Relaxed crystal structures

Pr2PdBi4 (P-4m2), relaxed in r2SCAN+rVV10:
{"group": "P-4m2", "cell": {"a": 4.604, "c": 9.728}, "sites": [["Pr", "2g", 0, 0.5, 0.2297], ["Pd", "1a", 0, 0, 0], ["Bi", "1c", 0.5, 0.5, 0.5], ["Bi", "1d", 0, 0, 0.5], ["Bi", "2g", 0, 0.5, 0.8527]]}

Ho2GaSb4 (P-4m2), relaxed in r2SCAN+rVV10:
{"group": "P-4m2", "cell": {"a": 4.252, "c": 10.222}, "sites": [["Ho", "2g", 0, 0.5, 0.2707], ["Ga", "1a", 0, 0, 0], ["Sb", "1c", 0.5, 0.5, 0.5], ["Sb", "1d", 0, 0, 0.5], ["Sb", "2g", 0, 0.5, 0.835]]}

Ho2CdSb4 (P-4m2), relaxed in r2SCAN+rVV10:
{"group": "P-4m2", "cell": {"a": 4.214, "c": 10.757}, "sites": [["Ho", "2g", 0, 0.5, 0.2702], ["Cd", "1a", 0, 0, 0], ["Sb", "1c", 0.5, 0.5, 0.5], ["Sb", "1d", 0, 0, 0.5], ["Sb", "2g", 0, 0.5, 0.823]]}

Dy2AuBi4 (P-4m2), relaxed in r2SCAN+rVV10:
{"group": "P-4m2", "cell": {"a": 4.545, "c": 9.505}, "sites": [["Dy", "2g", 0, 0.5, 0.2303], ["Au", "1a", 0, 0, 0], ["Bi", "1c", 0.5, 0.5, 0.5], ["Bi", "1d", 0, 0, 0.5], ["Bi", "2g", 0, 0.5, 0.8299]]}

La2CdBi4 (P-4m2), relaxed in r2SCAN+rVV10:
{"group": "P-4m2", "cell": {"a": 4.56, "c": 10.801}, "sites": [["La", "2g", 0, 0.5, 0.2531], ["Cd", "1a", 0, 0, 0], ["Bi", "1c", 0.5, 0.5, 0.5], ["Bi", "1d", 0, 0, 0.5], ["Bi", "2g", 0, 0.5, 0.8309]]}

Nd2PdSb4 (P-4m2), relaxed in r2SCAN+rVV10:
{"group": "P-4m2", "cell": {"a": 4.42, "c": 9.73}, "sites": [["Nd", "2g", 0, 0.5, 0.2391], ["Pd", "1a", 0, 0, 0], ["Sb", "1c", 0.5, 0.5, 0.5], ["Sb", "1d", 0, 0, 0.5], ["Sb", "2g", 0, 0.5, 0.86]]}
